Relaxed structures from a DFT study of these cases:
- bis(ethylcyclopentadienyl)ruthenium adsorbed on a full inhibitor layer of butanethiol (bound by BuSH → C4H9S* + ½ H2; 5.9 per nm²) on bare Mo(110)
- the reaction Ru(EtCp)2 → C14H17Ru* + H* (by C-H scission; Ru(EtCp)2 = bis(ethylcyclopentadienyl)ruthenium) at a full inhibitor layer of butanethiol (bound by BuSH → C4H9S* + ½ H2; 5.9 per nm²) on bare Mo(110)
- the reaction Ru(EtCp)2 → Ru(EtCp)* + EtCp* (Ru(EtCp)2 = bis(ethylcyclopentadienyl)ruthenium) at a full inhibitor layer of butanethiol (bound by BuSH → C4H9S* + ½ H2; 5.9 per nm²) on bare Mo(110)
- the reaction [C4H9S]* + Ru(EtCp)2 → EtCp* + [C4H9S]Ru(EtCp) (Ru(EtCp)2 = bis(ethylcyclopentadienyl)ruthenium) at a full inhibitor layer of butanethiol (bound by BuSH → C4H9S* + ½ H2; 5.9 per nm²) on bare Mo(110)
- bis(ethylcyclopentadienyl)ruthenium adsorbed on a full inhibitor layer of butanethiol (bound by BuSH → C4H9S* + ½ H2; 5.9 per nm²), less one molecule per cell, on bare Mo(110)
- the reaction Ru(EtCp)2 → C14H17Ru* + H* (by C-H scission; Ru(EtCp)2 = bis(ethylcyclopentadienyl)ruthenium) at a full inhibitor layer of butanethiol (bound by BuSH → C4H9S* + ½ H2; 5.9 per nm²), less one molecule per cell, on bare Mo(110)
- the reaction Ru(EtCp)2 → Ru(EtCp)* + EtCp* (Ru(EtCp)2 = bis(ethylcyclopentadienyl)ruthenium) at a full inhibitor layer of butanethiol (bound by BuSH → C4H9S* + ½ H2; 5.9 per nm²), less one molecule per cell, on bare Mo(110)
- the reaction [C4H9S]* + Ru(EtCp)2 → EtCp* + [C4H9S]Ru(EtCp) (Ru(EtCp)2 = bis(ethylcyclopentadienyl)ruthenium) at a full inhibitor layer of butanethiol (bound by BuSH → C4H9S* + ½ H2; 5.9 per nm²), less one molecule per cell, on bare Mo(110)

They can include metastable forms and reference structures, such as a clean host or a free molecule. Learned potentials proposed many of the starting structures, and made any amorphous part.

A slab (C32H72Mo88S8), relaxed in r2SCAN+rVV10 with the first 44 atoms held:
200
Lattice="12.9631 0 0 -6.1003 11.8623 0 0 0 27.5" pbc="T T F"
Mo 6.482 0 6
Mo 9.15 0.539 6
Mo 11.819 1.078 6
Mo 1.525 1.618 6
Mo 4.194 2.157 6
Mo 6.863 2.696 6
Mo 9.532 3.235 6
Mo -0.762 3.774 6
Mo 1.906 4.314 6
Mo 4.575 4.853 6
Mo 7.244 5.392 6
Mo -3.05 5.931 6
Mo -0.381 6.47 6
Mo 2.288 7.01 6
Mo 4.957 7.549 6
Mo 7.625 8.088 6
Mo -2.669 8.627 6
Mo 0 9.166 6
Mo 2.669 9.706 6
Mo 5.338 10.245 6
Mo -4.957 10.784 6
Mo -2.288 11.323 6
Mo 0 0 8.223
Mo 2.669 0.539 8.223
Mo 5.338 1.078 8.223
Mo 8.007 1.618 8.223
Mo 10.676 2.157 8.223
Mo 0.381 2.696 8.223
Mo 3.05 3.235 8.223
Mo 5.719 3.774 8.223
Mo 8.388 4.314 8.223
Mo -1.906 4.853 8.223
Mo 0.763 5.392 8.223
Mo 3.431 5.931 8.223
Mo 6.1 6.47 8.223
Mo 8.769 7.01 8.223
Mo -1.525 7.549 8.223
Mo 1.144 8.088 8.223
Mo 3.813 8.627 8.223
Mo 6.482 9.166 8.223
Mo -3.813 9.706 8.223
Mo -1.144 10.245 8.223
Mo 1.525 10.784 8.223
Mo 4.194 11.323 8.223
Mo 1.54 1.604 10.43
Mo 6.844 2.701 10.448
Mo 1.899 4.322 10.449
Mo 4.554 4.866 10.449
Mo 7.253 5.379 10.429
Mo 9.903 5.932 10.429
Mo -0.368 6.457 10.445
Mo 2.667 9.713 10.447
Mo -4.97 10.787 10.447
Mo -2.295 11.326 10.443
Mo 6.489 0 10.452
Mo 9.156 0.552 10.478
Mo 11.822 1.097 10.456
Mo 4.198 2.169 10.462
Mo 9.538 3.233 10.475
Mo -0.764 3.77 10.458
Mo 2.286 7 10.46
Mo 4.964 7.552 10.458
Mo 7.624 8.087 10.464
Mo -2.665 8.637 10.47
Mo -0.001 9.154 10.475
Mo 5.341 10.246 10.465
Mo 2.662 0.507 12.608
Mo 5.354 1.071 12.632
Mo 7.973 1.584 12.645
Mo 0.362 2.661 12.586
Mo 3.104 3.263 12.628
Mo 5.737 3.798 12.625
Mo 8.402 4.347 12.649
Mo -1.95 4.83 12.622
Mo 3.397 5.912 12.635
Mo 6.119 6.503 12.609
Mo 8.708 6.949 12.626
Mo -1.538 7.498 12.603
Mo 3.829 8.661 12.603
Mo -3.713 9.696 12.626
Mo -1.104 10.271 12.646
Mo 1.54 10.777 12.631
Mo 4.169 11.299 12.614
Mo -6.027 11.845 12.649
Mo 10.704 2.133 12.671
Mo 0.798 5.418 12.665
Mo 1.092 8.063 12.655
Mo 6.474 9.19 12.662
S 3.743 1.75 14.425
S -0.392 4.082 14.379
S 4.614 7.203 14.4
S -3.077 8.11 14.388
S 9.493 1 14.503
S 0.404 9.599 14.475
S 7.114 3.621 14.626
S 7.164 10.466 14.671
H 4.867 10.26 15.452
H 6.931 5.835 15.602
H 10.322 2.921 15.732
H 5.796 0.163 15.778
H 1.849 1.265 15.808
H 3.695 5.459 15.772
H 1.988 10.837 15.822
H 2.05 7.341 15.942
C 5.814 10.514 15.939
C 2.923 1.26 16.019
C 9.701 2.075 16.035
C 7.273 4.871 15.993
C 4.012 6.481 16.001
C 1.026 10.374 16.061
H 3.235 0.232 16.223
H 8.685 2.447 16.181
C 0.022 3.928 16.186
H 1.103 4.086 16.225
H 8.345 4.946 16.191
C -3.492 7.805 16.16
H 8.388 7.928 16.24
H -3.231 6.76 16.344
H 5.769 11.554 16.256
H -0.183 2.881 16.425
C 2.911 7.305 16.621
C 0.025 11.376 16.599
H 4.886 6.445 16.653
H 3.258 8.338 16.746
H 1.192 9.541 16.743
H 3.07 3.242 16.82
H 5.988 8.555 16.801
H -2.949 9.783 16.757
H 5.446 4.288 16.932
H -1.806 4.771 16.936
H -0.464 5.904 16.89
H -1.657 8.603 16.92
H -0.86 10.842 16.959
C 3.311 2.216 17.126
C -0.727 4.863 17.113
C -2.734 8.753 17.065
C 6.114 9.6 17.112
H 11.298 1.274 17.243
C 6.493 4.421 17.216
H 7.467 1.032 17.279
C 10.209 1.387 17.283
H 4.397 2.191 17.258
H 9.797 0.375 17.357
H 7.165 9.714 17.404
H 6.847 3.433 17.534
C 6.703 0.382 17.715
H 2.085 5.722 17.797
H 6.434 6.42 18.02
C 2.51 6.716 17.969
H 4.177 9.907 18.008
H 5.914 1.046 18.084
H 0.613 7.752 18.16
H 1.536 1.996 18.322
C 5.229 9.909 18.318
C 2.622 1.906 18.45
H 10.158 3.219 18.408
C 6.601 5.402 18.386
H 8.763 5.517 18.388
C 9.838 2.18 18.534
C -3.094 8.563 18.535
H 8.748 2.215 18.621
C -0.412 4.525 18.572
H 3.409 6.557 18.578
H 2.075 10.902 18.592
H 2.811 0.861 18.723
H -0.609 3.46 18.736
C 1.527 7.584 18.738
H -4.156 8.789 18.678
H 5.442 10.929 18.653
H 0.659 4.656 18.751
H -2.97 7.511 18.805
C 1.189 11.47 18.888
H 1.964 8.561 18.956
H 5.8 5.198 19.106
C 7.947 5.351 19.094
H 5.145 7.922 19.184
H -2.324 10.486 19.187
H 2.937 3.876 19.299
H 0.463 10.761 19.294
H -1.046 6.416 19.427
H -1.189 9.15 19.378
H -2.274 5.153 19.496
C 5.424 8.938 19.473
C -2.244 9.428 19.454
C 3.095 2.828 19.566
H 8.107 4.377 19.564
C -1.202 5.346 19.58
H 7.587 0.279 19.697
H 11.529 1.559 19.749
H 4.166 2.696 19.748
H 1.242 7.128 19.689
C 10.437 1.602 19.808
H 6.47 8.912 19.792
H 8.023 6.117 19.869
H 10.08 0.584 19.982
H 4.818 9.216 20.338
H 2.569 2.637 20.503
H -2.541 9.323 20.5
H -0.903 5.11 20.603
H 10.176 2.203 20.681

A slab (C32H72Mo88S8), relaxed in r2SCAN+rVV10 with the first 44 atoms held:
200
Lattice="12.9631 0 0 -6.1003 11.8623 0 0 0 27.5" pbc="T T F"
Mo 6.482 0 6
Mo 9.15 0.539 6
Mo 11.819 1.078 6
Mo 1.525 1.618 6
Mo 4.194 2.157 6
Mo 6.863 2.696 6
Mo 9.532 3.235 6
Mo -0.762 3.774 6
Mo 1.906 4.314 6
Mo 4.575 4.853 6
Mo 7.244 5.392 6
Mo -3.05 5.931 6
Mo -0.381 6.47 6
Mo 2.288 7.01 6
Mo 4.957 7.549 6
Mo 7.625 8.088 6
Mo -2.669 8.627 6
Mo 0 9.166 6
Mo 2.669 9.706 6
Mo 5.338 10.245 6
Mo -4.957 10.784 6
Mo -2.288 11.323 6
Mo 0 0 8.223
Mo 2.669 0.539 8.223
Mo 5.338 1.078 8.223
Mo 8.007 1.618 8.223
Mo 10.676 2.157 8.223
Mo 0.381 2.696 8.223
Mo 3.05 3.235 8.223
Mo 5.719 3.774 8.223
Mo 8.388 4.314 8.223
Mo -1.906 4.853 8.223
Mo 0.763 5.392 8.223
Mo 3.431 5.931 8.223
Mo 6.1 6.47 8.223
Mo 8.769 7.01 8.223
Mo -1.525 7.549 8.223
Mo 1.144 8.088 8.223
Mo 3.813 8.627 8.223
Mo 6.482 9.166 8.223
Mo -3.813 9.706 8.223
Mo -1.144 10.245 8.223
Mo 1.525 10.784 8.223
Mo 4.194 11.323 8.223
Mo 11.807 1.093 10.439
Mo 1.495 1.614 10.377
Mo 4.19 2.174 10.449
Mo 6.844 2.719 10.425
Mo 4.565 4.863 10.439
Mo 7.267 5.384 10.431
Mo 2.304 6.988 10.433
Mo 4.956 7.545 10.44
Mo 7.616 8.086 10.443
Mo 2.645 9.725 10.444
Mo 5.353 10.228 10.431
Mo -2.3 11.33 10.423
Mo 9.136 0.541 10.467
Mo 9.539 3.227 10.479
Mo -0.782 3.773 10.471
Mo 1.91 4.312 10.472
Mo -3.043 5.943 10.466
Mo -0.376 6.467 10.477
Mo -2.653 8.628 10.503
Mo 0.017 9.156 10.461
Mo -4.96 10.769 10.466
Mo 0.372 11.852 10.524
Mo 2.679 0.579 12.522
Mo 4.232 11.273 12.549
Mo 5.377 1.17 12.643
Mo 7.955 1.655 12.637
Mo 0.379 2.641 12.588
Mo 3.077 3.271 12.579
Mo 5.701 3.766 12.643
Mo 8.402 4.313 12.641
Mo -1.91 4.783 12.611
Mo 6.139 6.483 12.564
Mo 1.129 8.052 12.583
Mo 3.823 8.636 12.562
Mo -3.872 9.675 12.62
Mo -6.053 11.861 12.621
Mo 10.664 2.086 12.682
Mo 0.811 5.407 12.652
Mo 3.407 5.92 12.665
Mo 8.806 6.958 12.659
Mo -1.561 7.567 12.736
Mo 6.465 9.13 12.68
Mo -1.222 10.264 12.736
Mo 1.569 10.829 12.79
S 4.704 7.254 14.348
S 4.074 0.045 14.351
S 9.216 0.53 14.353
S -0.271 4.053 14.407
S 0.312 9.378 14.378
S 7.454 10.44 14.498
S 7.133 3.489 14.626
S -2.878 6.802 14.736
H 7.226 5.723 15.562
H -3.106 9.05 15.674
H 1.626 4.081 15.834
H 5.429 10.461 15.758
H 9.922 2.884 15.94
H 8.424 8.056 15.911
H 3.56 2.338 15.982
C 7.493 4.74 15.964
C -3.448 8.059 15.984
H 2.467 0.032 16.058
C 3.544 0.197 16.103
C 0.56 4.174 16.062
H 8.577 4.727 16.102
C 6.459 10.255 16.063
C 9.199 0.879 16.176
H 0.538 6.304 16.168
C 4.559 6.946 16.175
C -0.037 9.389 16.197
H 4.175 5.926 16.268
H -1.123 9.345 16.267
H 0.267 11.504 16.327
H 8.158 1.123 16.395
H 11.163 1.73 16.397
H 6.532 9.21 16.381
H 5.588 6.965 16.543
H 3.918 8.965 16.534
C 10.119 2.012 16.576
H 0.238 3.292 16.624
H 0.374 8.456 16.587
H 0.087 0.366 16.733
C 3.878 1.554 16.682
H 2.643 7.773 16.694
H -2.099 11.247 16.668
H 3.364 11.802 16.669
H 4.964 1.663 16.783
C 0.23 5.456 16.791
H -0.854 5.539 16.901
C 3.702 7.957 16.908
H 1.627 10.54 16.871
C 0.536 10.603 16.892
H 5.686 4.521 17.11
C 6.945 11.207 17.135
C 6.766 4.415 17.255
C -3.004 7.694 17.387
H -4.982 10.969 17.394
H 6.931 3.362 17.517
H -1.912 7.703 17.455
H -3.311 6.665 17.603
H 2.103 1.76 17.874
H 10.508 4.444 17.873
C 3.188 1.745 18.031
C 9.902 2.377 18.046
H 1.97 5.748 18.025
H 3.475 3.889 18.104
H 7.132 6.358 18.109
H 5.058 11.393 18.146
H 8.839 2.593 18.201
C 0.91 5.51 18.16
H -3.283 9.656 18.229
C 0.054 10.733 18.336
H -1.164 3.371 18.4
C 7.239 5.306 18.402
C 3.973 7.9 18.41
C -3.593 8.626 18.442
H 8.276 8.617 18.357
H -1.04 10.787 18.356
C 6.096 11.154 18.4
H 6.468 1.01 18.502
C 10.729 3.571 18.492
H 0.886 4.514 18.619
H 8.312 5.147 18.55
H 5.046 8.061 18.576
H 3.39 0.877 18.672
H 10.128 1.51 18.678
C 3.638 3.013 18.737
H 0.215 7.505 18.661
H 3.762 6.891 18.783
H 3.358 9.932 18.836
H 6.086 10.129 18.787
H 0.315 9.83 18.895
C 6.739 0.093 19.033
H 4.703 2.967 18.966
H 7.83 0.042 19.064
H -0.259 1.275 19.115
C 0.258 6.507 19.106
H 2.101 8.725 19.102
C 3.169 8.919 19.2
H -0.769 6.209 19.327
C 12.7 0.243 19.476
H 10.528 3.834 19.533
H 5.433 5.24 19.605
H 3.098 3.172 19.674
C 6.505 5.063 19.713
H -5.339 11.856 19.766
C -3.18 8.247 19.858
H 6.637 4.031 20.049
H -2.097 8.321 19.982
H 6.377 0.182 20.059
H 0.801 6.587 20.051
H -3.468 7.216 20.084
H 3.416 8.894 20.263
H 12.078 0.205 20.372
H 6.875 5.72 20.502
H -3.648 8.896 20.602

A slab (C46H90Mo88RuS8), relaxed in r2SCAN+rVV10 with the first 44 atoms held:
233
Lattice="12.9631 0 0 -6.1003 11.8623 0 0 0 32.5" pbc="T T F"
Mo 6.482 0 6
Mo 9.15 0.539 6
Mo 11.819 1.078 6
Mo 1.525 1.618 6
Mo 4.194 2.157 6
Mo 6.863 2.696 6
Mo 9.532 3.235 6
Mo -0.762 3.774 6
Mo 1.906 4.314 6
Mo 4.575 4.853 6
Mo 7.244 5.392 6
Mo -3.05 5.931 6
Mo -0.381 6.47 6
Mo 2.288 7.01 6
Mo 4.957 7.549 6
Mo 7.625 8.088 6
Mo -2.669 8.627 6
Mo 0 9.166 6
Mo 2.669 9.706 6
Mo 5.338 10.245 6
Mo -4.957 10.784 6
Mo -2.288 11.323 6
Mo 0 0 8.223
Mo 2.669 0.539 8.223
Mo 5.338 1.078 8.223
Mo 8.007 1.618 8.223
Mo 10.676 2.157 8.223
Mo 0.381 2.696 8.223
Mo 3.05 3.235 8.223
Mo 5.719 3.774 8.223
Mo 8.388 4.314 8.223
Mo -1.906 4.853 8.223
Mo 0.763 5.392 8.223
Mo 3.431 5.931 8.223
Mo 6.1 6.47 8.223
Mo 8.769 7.01 8.223
Mo -1.525 7.549 8.223
Mo 1.144 8.088 8.223
Mo 3.813 8.627 8.223
Mo 6.482 9.166 8.223
Mo -3.813 9.706 8.223
Mo -1.144 10.245 8.223
Mo 1.525 10.784 8.223
Mo 4.194 11.323 8.223
Mo 9.143 0.528 10.434
Mo 11.825 1.101 10.426
Mo 1.521 1.649 10.416
Mo 4.198 2.156 10.437
Mo 6.871 2.703 10.444
Mo 4.562 4.85 10.45
Mo 7.265 5.377 10.425
Mo -3.048 5.948 10.447
Mo -0.406 6.487 10.446
Mo 4.96 7.548 10.441
Mo 7.596 8.104 10.424
Mo 0 9.138 10.448
Mo 2.654 9.715 10.426
Mo 5.355 10.239 10.448
Mo -2.295 11.33 10.424
Mo 9.525 3.232 10.484
Mo -0.769 3.787 10.489
Mo 1.92 4.324 10.471
Mo 2.299 6.99 10.454
Mo -2.661 8.639 10.497
Mo -4.964 10.779 10.471
Mo 0.381 11.851 10.5
Mo 2.685 0.561 12.538
Mo 6.107 6.464 12.548
Mo 5.377 1.112 12.595
Mo 10.658 2.085 12.59
Mo 5.74 3.759 12.584
Mo -1.853 4.824 12.643
Mo 8.777 6.99 12.58
Mo 1.143 8.096 12.591
Mo 3.764 8.628 12.553
Mo -3.874 9.651 12.602
Mo 1.543 10.805 12.627
Mo 4.236 11.331 12.573
Mo -6.054 11.838 12.621
Mo 8.016 1.626 12.742
Mo 0.419 2.719 12.703
Mo 3.099 3.237 12.682
Mo 8.397 4.325 12.665
Mo 0.814 5.414 12.652
Mo 3.462 5.964 12.761
Mo -1.556 7.511 12.779
Mo 6.415 9.115 12.777
Mo -1.177 10.24 12.753
S -1.987 11.836 14.346
S 8.94 0.054 14.439
H 3.815 2.486 14.415
S -1.224 3.109 14.429
S 4.98 7.585 14.367
S 7.121 3.238 14.516
S -0.211 8.837 14.462
S 7.551 10.453 14.487
Ru 1.9 4.693 14.602
S -3.046 6.378 14.589
C 3.206 3.12 15.123
H 1.293 6.759 15.415
H 1.519 1.748 15.629
H 4.861 4.509 15.661
H 6.991 5.182 15.838
H -0.86 5.242 15.895
H 8.086 7.073 15.931
H -3.663 8.337 15.895
H 2.565 10.058 15.892
H 11.459 1.321 15.957
C 2.221 2.489 15.985
C 3.991 3.973 16
H 8.562 4.41 16.048
H 5.765 10.878 16.001
C 2.275 11.106 15.995
H 1.188 11.167 15.97
C 11.645 2.381 16.126
C 7.488 4.233 16.052
C 9.151 7.267 16.061
C 6.847 10.984 16.124
C -2.236 11.63 16.15
H 0.214 0.187 16.166
C 1.2 6.042 16.242
C 5.179 7.339 16.198
H -0.775 7.422 16.242
C -0.808 8.506 16.18
H -1.847 8.823 16.165
H 2.833 0.08 16.318
H 6.261 7.289 16.338
H 4.757 6.345 16.355
H -2.159 10.564 16.35
H -0.313 2.534 16.523
C -0.064 5.445 16.595
H 9.614 2.717 16.71
H 5.849 0.361 16.755
H 4.655 1.641 16.804
C 4.805 0.58 17.003
H 10.685 4.075 17.024
H 3.481 8.364 17.034
H 4.952 9.318 17.049
C 10.615 2.986 17.052
H 8.679 0.959 17.237
H 5.978 3.255 17.232
C 4.562 8.309 17.185
H -0.052 10.209 17.248
H 3.955 11.733 17.168
C 2.861 11.764 17.226
C 2.426 2.906 17.296
C 3.516 3.827 17.291
H 1.003 8.796 17.284
C -0.038 9.123 17.326
H 7.212 9.214 17.293
C 6.989 3.638 17.359
C -3.311 6.779 17.405
C 7.375 10.293 17.358
H -4.504 10.438 17.422
H 9.447 5.71 17.495
C 1.88 6.263 17.487
H -2.228 6.866 17.469
H 2.866 6.676 17.591
H 7.613 2.789 17.658
C -0.105 5.287 17.969
H 6.478 5.597 18.031
H 3.889 4.343 18.165
H 1.216 1.477 18.271
C 7.009 4.729 18.432
C 4.523 0.273 18.467
H 10.686 1.412 18.519
C 1.597 2.487 18.464
C 10.853 2.49 18.479
H 0.723 3.146 18.482
H -0.927 4.877 18.538
C 1.099 5.809 18.533
H 7.923 7.44 18.5
H -3.734 8.594 18.464
H 2.64 10.027 18.451
H 1.285 11.112 18.501
C 2.374 11.084 18.497
H 12.844 0.092 18.568
H 8.038 5.052 18.574
H 4.673 6.7 18.602
C 9.012 7.528 18.569
C 4.894 7.773 18.588
H 5.645 10.605 18.594
C 6.708 10.861 18.611
H 3.46 0.453 18.651
H -1.057 2.636 18.725
H -0.63 7.59 18.681
H 5.976 7.848 18.736
C -0.655 8.681 18.655
H -1.71 8.972 18.671
H -1.424 11.071 18.65
H 6.433 0.968 19.216
H 5.147 2.161 19.279
H 8.942 3.06 19.345
C 5.368 1.105 19.413
C 10.009 3.187 19.532
H 10.216 4.259 19.547
H 5.354 4.185 19.746
H 3.098 8.31 19.665
C 2.237 2.534 19.845
C 6.425 4.386 19.795
C 4.179 8.412 19.766
C 2.877 11.687 19.799
H 8.659 0.864 19.904
C -3.493 7.051 19.941
H 1.092 8.991 19.905
C 0.025 9.212 19.912
H 4.412 9.471 19.871
C 7.336 10.388 19.914
H 3.967 11.673 19.867
H 3.046 1.819 19.961
C 1.414 5.904 19.999
H -2.403 7.043 20.009
H 7.264 9.304 20.024
H -0.082 10.292 20.027
H -4.567 10.655 19.956
H 2.639 3.523 20.062
H 6.904 3.51 20.237
H 2.4 5.47 20.207
H 9.119 6.04 20.154
H 1.514 6.956 20.283
H 5.186 0.852 20.461
H 10.22 2.797 20.53
H 6.569 5.224 20.483
H 1.491 2.31 20.611
H 0.195 4.224 20.659
H -3.872 7.704 20.731
H 4.469 7.916 20.695
H 2.484 11.132 20.654
H -0.594 5.789 20.806
H -0.406 8.742 20.8
H 6.843 10.843 20.776
C 0.365 5.274 20.906
H 0.664 5.33 21.955

A slab (C46H90Mo88RuS8), relaxed in r2SCAN+rVV10 with the first 44 atoms held:
233
Lattice="12.9631 0 0 -6.1003 11.8623 0 0 0 32.5" pbc="T T F"
Mo 6.482 0 6
Mo 9.15 0.539 6
Mo 11.819 1.078 6
Mo 1.525 1.618 6
Mo 4.194 2.157 6
Mo 6.863 2.696 6
Mo 9.532 3.235 6
Mo -0.762 3.774 6
Mo 1.906 4.314 6
Mo 4.575 4.853 6
Mo 7.244 5.392 6
Mo -3.05 5.931 6
Mo -0.381 6.47 6
Mo 2.288 7.01 6
Mo 4.957 7.549 6
Mo 7.625 8.088 6
Mo -2.669 8.627 6
Mo 0 9.166 6
Mo 2.669 9.706 6
Mo 5.338 10.245 6
Mo -4.957 10.784 6
Mo -2.288 11.323 6
Mo 0 0 8.223
Mo 2.669 0.539 8.223
Mo 5.338 1.078 8.223
Mo 8.007 1.618 8.223
Mo 10.676 2.157 8.223
Mo 0.381 2.696 8.223
Mo 3.05 3.235 8.223
Mo 5.719 3.774 8.223
Mo 8.388 4.314 8.223
Mo -1.906 4.853 8.223
Mo 0.763 5.392 8.223
Mo 3.431 5.931 8.223
Mo 6.1 6.47 8.223
Mo 8.769 7.01 8.223
Mo -1.525 7.549 8.223
Mo 1.144 8.088 8.223
Mo 3.813 8.627 8.223
Mo 6.482 9.166 8.223
Mo -3.813 9.706 8.223
Mo -1.144 10.245 8.223
Mo 1.525 10.784 8.223
Mo 4.194 11.323 8.223
Mo 11.799 1.114 10.43
Mo 1.529 1.614 10.419
Mo 4.202 2.155 10.418
Mo 6.858 2.704 10.43
Mo 4.566 4.853 10.449
Mo 7.263 5.378 10.413
Mo -3.054 5.959 10.436
Mo -0.39 6.485 10.444
Mo 2.31 6.978 10.447
Mo 4.96 7.548 10.448
Mo 7.605 8.093 10.438
Mo 0.006 9.148 10.449
Mo 2.662 9.711 10.448
Mo 5.351 10.239 10.45
Mo -2.294 11.333 10.434
Mo 9.142 0.52 10.459
Mo 9.526 3.223 10.498
Mo -0.763 3.793 10.472
Mo 1.909 4.31 10.498
Mo -2.653 8.63 10.488
Mo -4.966 10.779 10.453
Mo 0.391 11.856 10.525
Mo 6.106 6.473 12.543
Mo 0.007 0.029 12.605
Mo 2.667 0.587 12.57
Mo 5.316 1.107 12.609
Mo 10.701 2.128 12.61
Mo 3.052 3.236 12.629
Mo 5.715 3.752 12.567
Mo 8.428 4.324 12.624
Mo -1.845 4.824 12.625
Mo 8.788 6.952 12.616
Mo 1.167 8.093 12.577
Mo 3.781 8.603 12.577
Mo -3.878 9.694 12.564
Mo 4.22 11.326 12.577
Mo 0.41 2.666 12.666
Mo 0.792 5.484 12.676
Mo 3.428 5.923 12.702
Mo 6.443 9.131 12.734
Mo -1.21 10.305 12.747
Mo 1.523 10.786 12.721
Mo 7.995 1.629 12.772
Mo -1.562 7.572 12.753
S 5.171 7.673 14.414
S -0.099 8.91 14.401
S -5.366 10.508 14.381
S 4.173 0 14.49
S 8.949 0.15 14.457
S 7.184 3.266 14.459
S -0.541 3.928 14.476
Ru 1.795 4.281 14.686
S -2.989 6.775 14.712
H 4.589 5.132 14.963
H 4.123 2.509 15.06
C 3.785 4.675 15.521
C 3.55 3.262 15.579
H 8.398 8.307 15.627
H 10.907 2.534 15.667
H -2.959 8.97 15.798
C -3.551 8.063 15.935
H 5.866 10.856 15.94
H -0.144 11.299 15.91
C 5.189 0.197 16.036
H 5.666 1.175 15.962
C -1.233 3.165 16.02
H 8.034 4.885 16.012
C 7.772 3.831 16.14
C 6.922 10.613 16.083
C 5.684 7.336 16.185
H 6.76 7.516 16.188
H -0.929 7.588 16.169
C -0.404 8.544 16.188
C 8.482 0.157 16.258
H 8.691 3.269 16.327
H 5.542 6.259 16.285
H 0.769 0.732 16.387
H 7.897 1.069 16.381
H -0.435 2.522 16.403
H 1.714 11.168 16.372
C 2.529 3.039 16.537
C 2.908 5.301 16.455
H 7.011 9.622 16.519
H 10.419 4.741 16.648
H 1.486 7.67 16.599
H -1.08 9.317 16.554
H 2.873 6.355 16.673
H 2.129 2.08 16.819
C -5.312 11.636 16.917
C -1.687 4.186 17.038
H 5.822 4.171 16.984
C 0.847 8.451 17.02
H 1.425 9.381 16.97
H -4.262 11.345 17
H 10.341 0.866 17.088
C 2.155 4.292 17.102
C 6.735 3.617 17.225
H -0.897 4.927 17.187
H 3.912 8.071 17.196
H 4.026 10.984 17.175
C 4.454 0.028 17.348
C 9.603 0.078 17.269
H 6.439 2.562 17.257
C 4.997 8.049 17.335
H -2.249 10.976 17.328
H 8.858 6.605 17.403
C -3.511 7.527 17.353
H 5.314 9.092 17.392
H 3.761 0.859 17.507
H -2.492 7.234 17.627
H 7.892 8.792 18.124
H 12.147 0.379 18.197
H 10.038 2.888 18.221
C 1.335 4.473 18.333
H 0.853 5.451 18.328
H -3.46 9.447 18.326
H 0.01 10.961 18.342
C -5.939 11.766 18.301
C 10.925 3.516 18.364
H 0.545 3.723 18.373
C -4.042 8.519 18.383
H 6.091 0.839 18.48
H 6.401 6.961 18.541
H -0.057 7.203 18.534
C 0.501 8.143 18.475
C -0.654 11.817 18.506
H -1.237 2.821 18.646
C 7.233 4.035 18.605
H 7.53 5.088 18.578
C 5.37 7.32 18.633
C 9.006 0.209 18.675
H 8.457 1.156 18.737
H 4.751 6.419 18.717
H 6.83 10.765 18.703
H 2.152 11.287 18.8
H 1.249 1.678 18.919
H 8.141 3.477 18.854
H -0.185 8.899 18.873
H 2.455 7.338 18.952
H 9.905 5.221 19.24
C 1.015 0.678 19.292
C 1.749 8.077 19.338
H 2.259 9.045 19.34
H 5.258 4.333 19.448
H 1.96 0.163 19.476
C -2.272 4.508 19.492
H 2.713 3.382 19.622
C 2.202 4.346 19.591
H 2.963 5.128 19.621
C 6.189 3.817 19.691
H -1.373 5.09 19.707
C 10.005 0.124 19.819
H 10.712 0.956 19.799
H 5.953 2.755 19.804
C -3.993 7.973 19.8
H 4.479 11.059 19.778
H 8.361 7.068 19.892
C 5.271 8.158 19.898
H 5.965 9.002 19.856
C -1.312 11.701 19.872
H 4.268 8.555 20.05
H -1.92 10.796 19.955
H 4.148 0.701 20.074
H -2.975 7.718 20.101
H 0.507 0.794 20.251
H 10.398 4.008 20.417
H 1.519 7.818 20.371
H 1.589 4.44 20.489
H -4.367 8.699 20.523
H 6.537 4.185 20.658
H -0.564 11.651 20.666
H 9.487 0.153 20.779
H 5.533 7.568 20.778
H 0.032 6.507 21.387
H -0.003 9.214 21.418
C -0.761 7.127 21.784
C -0.779 8.565 21.803
H 7.98 6.299 22.297
C -1.923 6.668 22.401
C -1.946 8.966 22.429
H -2.198 5.633 22.547
H -2.27 9.983 22.606
C -2.673 7.793 22.81
H 8.384 8.648 23.169
C 8.171 6.506 23.352
C -3.987 7.79 23.513
H 8.709 5.65 23.764
H 7.212 6.574 23.869
H -3.827 7.977 24.585
